Relaxed surfaces of Bi2Fe4O9 (Pbam)

Miller indices refer to the conventional cell with roughly a = 7.9 Å, b = 8.4 Å, c = 6.0 Å. A slab's termination, or an adsorbate's site, needn't be the most stable one. Unless it was free, the lattice is the bulk crystal's, which may come from another functional.

A (110) slab (16 Bi, 32 Fe and 72 O atoms), relaxed in r2SCAN+U with the first 28 atoms held:
120
Lattice="12.0719 0 0 -6.0359 11.6698 0 0 0 25.4721" pbc="T T F"
O 4.505 0.019 5.98
O 10.543 0.015 5.98
O -4.592 11.013 6.176
O 1.445 11.013 6.174
Bi 0.17 0.828 6.722
Bi 6.206 0.828 6.721
Fe -2.91 10.948 6.939
Fe 3.126 10.949 6.939
O 2.15 3.793 7.229
O 8.187 3.792 7.228
Bi 0.425 4.963 7.239
Bi 6.463 4.963 7.239
O -2.497 9.226 7.502
O 3.532 9.226 7.501
Fe -2.889 7.555 7.833
Fe 3.147 7.554 7.832
O 1.488 6.649 7.922
O 7.525 6.65 7.922
O -1.4 6.549 8.005
O 4.636 6.55 8.005
O 3.007 0.202 8.596
O 9.043 0.203 8.595
O -0.014 11.561 8.667
O 6.022 11.561 8.667
Fe 2.966 3.189 8.8
Fe 9.003 3.188 8.8
Bi 0 9.127 9.066
Bi 6.036 9.127 9.066
O 4.583 2.308 9.374
O 10.619 2.308 9.376
O 0.125 4.789 9.377
O 6.161 4.789 9.377
O 1.523 2.271 9.663
O 7.558 2.271 9.663
O 3.081 4.808 9.743
O 9.117 4.808 9.743
Fe 4.465 0.326 9.845
Fe 10.501 0.327 9.845
Fe 1.576 0.31 9.902
Fe 7.612 0.309 9.902
Fe -1.465 6.099 9.875
Fe 4.571 6.099 9.875
Fe 1.623 6.13 9.988
Fe 7.659 6.13 9.988
O -2.987 7.521 9.997
O 3.048 7.521 9.997
O 0.058 7.342 10.367
O 6.094 7.342 10.367
O -4.6 9.996 10.448
O -1.397 9.986 10.434
O 1.436 9.996 10.449
O 4.639 9.985 10.434
Bi -0.065 3.089 10.784
Bi 5.97 3.088 10.782
Fe -2.998 9.138 11.056
Fe 3.038 9.138 11.057
O 3.053 0.404 11.212
O 9.089 0.404 11.212
O -0.028 0.714 11.239
O 6.007 0.714 11.238
O -1.412 5.597 11.838
O 4.623 5.598 11.838
O 1.504 5.591 11.881
O 7.54 5.591 11.881
Fe 3.082 4.869 12.743
Fe 9.119 4.868 12.742
Fe 3.046 1.215 12.849
Fe 9.083 1.216 12.848
O 3.162 3.023 12.763
O 9.206 3.023 12.76
Bi 0.005 10.899 12.76
Bi 6.041 10.899 12.76
Bi 0.022 6.781 12.871
Bi 6.057 6.78 12.871
O -2.97 8.911 12.868
O 3.066 8.91 12.869
O 1.524 0.455 13.735
O 7.561 0.457 13.734
O 4.536 0.431 13.759
O 10.573 0.431 13.759
O 0.014 5.297 14.342
O 6.048 5.296 14.341
O 3.066 5.673 14.39
O 9.102 5.674 14.388
Bi -0.002 2.788 14.479
Bi 6.03 2.788 14.478
Fe -2.987 8.698 14.713
Fe 3.048 8.698 14.714
O -1.503 7.719 15.391
O 1.551 7.71 15.352
O 4.533 7.719 15.392
O 7.587 7.71 15.35
O 0.024 10.37 15.547
O 6.06 10.37 15.548
Fe 7.593 0.023 15.649
O 1.511 3.583 15.621
O 7.55 3.582 15.612
O -3.001 10.354 15.63
O 3.035 10.355 15.629
Fe 1.557 0.022 15.65
Fe 4.522 0.012 15.67
Fe 10.558 0.012 15.67
O -1.395 3.595 15.75
O 4.641 3.595 15.754
Fe -1.518 5.61 15.794
Fe 1.57 5.601 15.763
Fe 4.518 5.61 15.796
Fe 7.606 5.6 15.761
O 0.023 1.191 15.987
O 6.059 1.192 15.987
O 3.041 1.209 16.334
O 9.077 1.208 16.333
Fe 3.04 3.126 16.544
Fe 9.075 3.126 16.54
Bi 0.041 8.33 16.676
Bi 6.078 8.329 16.676
O 0.035 6.124 16.865
O 6.073 6.123 16.864
O 3.025 5.089 17.01
O 9.06 5.088 17.007
